Relaxed crystal structures

Y4Ir7Ge6 (Im-3m), relaxed in r2SCAN:
{"group": "Im-3m", "cell": {"a": 8.36}, "sites": [["Y", "8c", 0.25, 0.25, 0.25], ["Ir", "2a", 0, 0, 0], ["Ir", "12d", 0.25, 0, 0.5], ["Ge", "12e", 0.32, 0, 0]]}

LiYPdGe2 (I-4m2), relaxed in r2SCAN:
{"group": "I-4m2", "cell": {"a": 4.044, "c": 10.873}, "sites": [["Li", "2a", 0, 0, 0], ["Y", "2c", 0, 0.5, 0.25], ["Pd", "2b", 0, 0, 0.5], ["Ge", "4f", 0, 0.5, 0.6381]]}

YAl3Ge3 (Cmc21), relaxed in r2SCAN:
{"group": "Cmc2_1", "cell": {"a": 4.139, "b": 7.172, "c": 20.403}, "sites": [["Y", "4a", 0, -0.0052, 0], ["Ge", "4a", 0, 0.3312, 0.09], ["Ge", "4a", 0, 0.3392, 0.4179], ["Ge", "4a", 0, 0.3825, 0.755], ["Al", "4a", 0, 0.3361, 0.6304], ["Al", "4a", 0, 0.3262, 0.8758], ["Al", "4a", 0, 0.2891, 0.2232]]}
